Relaxed structures: Fm-3m CoSi2(110) on Fd-3m La2Zr2O7(110)

4 cells of CoSi2(110) on 1 of La2Zr2O7(110), with [1-10] along [1-10]; the film is strained by +1.6% and +1.6% in the plane and −1.5% along its normal. The learned potential PET-MAD placed the film on the substrate, for up to three pairs of terminations. DFT then relaxed up to 6 Å on each side of the interface, with the rest of the substrate held and the rest of the film rigid, and the same atoms of each slab alone.

The interface (28 Co, 20 La, 70 O, 56 Si and 20 Zr atoms), relaxed in r2SCAN+rVV10:
194
Lattice="7.6252 0 0 0 10.7837 0 0 0 46.08" pbc="T T F"
O 1.7 8.136 6.942
O 5.925 8.134 6.948
La 3.809 9.623 7.17
Zr 0 9.255 7.268
O 1.493 0.008 7.495
O 6.132 0.007 7.494
O 3.814 0.68 8.815
La 1.927 6.744 8.948
La 5.697 6.744 8.942
O 0 2.134 9.036
O 3.813 5.228 9.025
O 3.81 8.34 8.981
Zr 1.81 1.202 9.111
Zr 5.815 1.199 9.11
O 0 5.549 9.094
O 0.003 8.571 9.101
O 2.254 2.711 10.487
O 5.368 2.712 10.483
O 1.597 10.747 10.633
O 6.027 10.748 10.635
Zr 3.811 4.118 10.794
La 7.624 4.053 10.788
La 3.812 9.314 11.023
Zr 0 9.361 11.014
O 2.242 5.39 11.297
O 5.381 5.387 11.302
O 1.597 8.108 11.275
O 6.028 8.105 11.271
O 3.813 0 12.833
La 1.906 1.348 12.833
La 5.719 1.348 12.833
O 0 2.696 12.833
O 3.813 3.158 12.833
O 0 5.854 12.833
Zr 1.906 6.74 12.833
Zr 5.719 6.74 12.833
O 3.813 7.626 12.833
O 0 10.322 12.833
O 2.233 5.392 14.412
O 5.392 5.392 14.412
O 1.579 8.088 14.412
O 6.046 8.088 14.412
La 0 4.044 14.739
Zr 3.813 4.044 14.739
Zr 0 9.436 14.739
La 3.813 9.436 14.739
O 1.579 0 15.066
O 6.046 0 15.066
O 2.233 2.696 15.066
O 5.392 2.696 15.066
O 3.813 0.462 16.645
Zr 1.906 1.348 16.645
Zr 5.719 1.348 16.645
O 0 2.234 16.645
O 3.813 4.93 16.645
O 0 5.392 16.645
La 1.906 6.74 16.645
La 5.719 6.74 16.645
O 3.813 8.088 16.645
O 0 8.55 16.645
O 1.579 0 18.225
O 6.046 0 18.225
O 2.233 2.696 18.225
O 5.392 2.696 18.225
La 0 4.044 18.552
Zr 3.813 4.044 18.552
Zr 0 9.436 18.552
La 3.813 9.436 18.552
O 2.233 5.392 18.879
O 5.392 5.392 18.879
O 1.579 8.088 18.879
O 6.046 8.088 18.879
O 3.813 0 20.458
La 1.906 1.348 20.458
La 5.719 1.348 20.458
O 0 2.696 20.458
O 3.813 3.158 20.458
O 0 5.854 20.458
Zr 1.906 6.74 20.458
Zr 5.719 6.74 20.458
O 3.813 7.626 20.458
O 0 10.322 20.458
O 2.253 5.427 22.027
O 5.372 5.427 22.027
O 1.569 8.123 22.008
O 6.056 8.123 22.009
La 3.812 9.267 22.247
La 0 4.096 22.426
Zr 0 9.381 22.373
Zr 3.813 4.112 22.456
O 1.64 0.01 22.676
O 5.985 0.01 22.676
O 2.192 2.747 22.68
O 5.434 2.747 22.679
Zr 1.822 1.35 24.144
Zr 5.804 1.35 24.144
O 0 5.502 24.199
O 0 2.227 24.308
O 3.813 5.112 24.261
O 3.812 8.191 24.259
O 0 8.46 24.291
La 1.943 6.64 24.375
La 5.684 6.641 24.372
O 3.813 1.123 24.62
O 1.516 10.642 25.525
O 6.109 10.642 25.525
La 3.813 9.801 25.983
Zr 0 9.441 26.095
O 1.784 8.04 26.557
O 5.841 8.04 26.556
Co 0.001 3.904 28.081
Co 3.813 3.911 28.078
Si 1.906 5.152 28.185
Si 5.72 5.152 28.185
Si 1.88 8.301 28.227
Si 5.746 8.301 28.227
Si 1.91 2.542 28.273
Si 5.716 2.542 28.273
Si 1.884 0.098 28.514
Si 5.742 0.098 28.514
Co 0 9.629 28.716
Co 3.813 9.639 28.657
Co 1.909 6.649 29.841
Co 5.717 6.649 29.841
Si 0 5.343 29.888
Si 3.813 5.346 29.89
Si 0 7.87 30.007
Si 3.813 7.894 29.985
Si 0 2.797 30.055
Si 3.813 2.793 30.05
Si 0 0.323 30.32
Si 3.813 0.301 30.296
Co 1.907 1.513 30.369
Co 5.719 1.513 30.369
Si 1.909 5.486 31.844
Si 5.717 5.486 31.844
Si 1.911 8.052 31.791
Si 5.715 8.052 31.791
Co 0.001 9.381 31.77
Co 3.813 9.38 31.782
Co 0 4.186 31.871
Co 3.813 4.183 31.87
Si 1.907 2.987 31.998
Si 5.719 2.987 31.998
Si 1.911 10.667 31.961
Si 5.715 10.667 31.961
Si 0.001 0.089 33.709
Si 3.813 0.089 33.709
Co 1.907 1.409 33.71
Co 5.72 1.409 33.71
Si 0 2.731 33.709
Si 3.812 2.731 33.709
Si 0.001 5.481 33.709
Si 3.813 5.481 33.709
Co 1.907 6.801 33.71
Co 5.72 6.801 33.71
Si 0 8.123 33.709
Si 3.812 8.123 33.709
Si 1.906 0.038 35.537
Si 5.719 0.038 35.537
Si 1.907 2.787 35.536
Si 5.719 2.787 35.536
Si 1.906 5.43 35.537
Si 5.719 5.43 35.537
Si 1.907 8.179 35.536
Si 5.719 8.179 35.536
Co 3.811 4.106 35.555
Co 7.624 4.106 35.555
Co 3.811 9.498 35.555
Co 7.624 9.498 35.555
Si 0.001 0.085 37.395
Si 3.814 0.085 37.395
Co 1.907 1.412 37.405
Co 5.719 1.412 37.405
Si 0.001 2.74 37.395
Si 3.813 2.74 37.395
Si 0.001 5.477 37.395
Si 3.814 5.477 37.395
Co 1.907 6.804 37.405
Co 5.719 6.804 37.405
Si 0.001 8.132 37.395
Si 3.813 8.132 37.395
Si 1.905 2.867 39.143
Si 5.718 2.867 39.143
Si 1.906 5.347 39.137
Si 5.719 5.347 39.137
Si 1.905 8.259 39.143
Si 5.718 8.259 39.143
Si 1.906 10.739 39.137
Si 5.719 10.739 39.137
Co 3.81 4.108 39.19
Co 7.623 4.108 39.19
Co 3.81 9.5 39.19
Co 7.623 9.5 39.19

The strained slab of Fm-3m CoSi2(110) alone (28 Co and 56 Si atoms), relaxed in r2SCAN+rVV10:
84
Lattice="7.6252 0 0 0 10.7837 0 0 0 24" pbc="T T F"
Co 0.001 4.108 6.451
Co 3.813 4.108 6.451
Co 0.001 9.501 6.451
Co 3.813 9.501 6.451
Si 1.907 2.831 6.56
Si 5.72 2.831 6.56
Si 1.907 5.385 6.561
Si 5.72 5.385 6.561
Si 1.907 8.224 6.561
Si 5.72 8.224 6.561
Si 1.907 10.779 6.561
Si 5.72 10.779 6.561
Si 0.001 0.076 8.305
Si 3.813 0.076 8.305
Co 1.907 1.413 8.295
Co 5.72 1.413 8.295
Si 0.001 2.75 8.305
Si 3.813 2.75 8.305
Si 0.001 5.468 8.305
Si 3.813 5.468 8.305
Co 1.907 6.805 8.294
Co 5.72 6.805 8.294
Si 0.001 8.142 8.305
Si 3.813 8.142 8.305
Co 0.001 4.109 10.147
Co 3.813 4.109 10.147
Co 0.001 9.5 10.147
Co 3.813 9.5 10.147
Si 1.907 0.03 10.166
Si 5.72 0.03 10.166
Si 1.907 2.796 10.166
Si 5.72 2.796 10.166
Si 1.907 5.422 10.165
Si 5.72 5.422 10.165
Si 1.907 8.187 10.165
Si 5.72 8.187 10.165
Si 0.001 0.091 12.002
Si 3.814 0.091 12.002
Co 1.907 1.412 12.002
Co 5.72 1.412 12.002
Si 0 2.734 12.001
Si 3.813 2.734 12.001
Si 0.001 5.483 12.002
Si 3.814 5.483 12.002
Co 1.907 6.804 12.002
Co 5.72 6.804 12.002
Si 0 8.126 12.001
Si 3.813 8.126 12.001
Si 1.907 0.041 13.829
Si 5.719 0.041 13.829
Si 1.907 2.79 13.828
Si 5.719 2.79 13.828
Co 3.811 4.109 13.847
Co 7.624 4.109 13.847
Si 1.907 5.433 13.829
Si 5.719 5.433 13.829
Si 1.907 8.181 13.828
Si 5.719 8.181 13.828
Co 3.811 9.501 13.847
Co 7.624 9.501 13.847
Si 0.002 0.088 15.687
Si 3.814 0.088 15.687
Co 1.907 1.415 15.697
Co 5.72 1.415 15.697
Si 0.001 2.743 15.687
Si 3.814 2.743 15.687
Si 0.002 5.48 15.687
Si 3.814 5.48 15.687
Co 1.907 6.806 15.697
Co 5.72 6.806 15.697
Si 0.001 8.135 15.687
Si 3.814 8.135 15.687
Si 1.905 2.87 17.435
Si 5.718 2.87 17.435
Si 1.906 5.35 17.429
Si 5.719 5.35 17.429
Si 1.905 8.262 17.435
Si 5.718 8.262 17.435
Si 1.906 10.742 17.429
Si 5.719 10.742 17.429
Co 3.811 4.111 17.482
Co 7.623 4.111 17.482
Co 3.811 9.503 17.482
Co 7.623 9.503 17.482
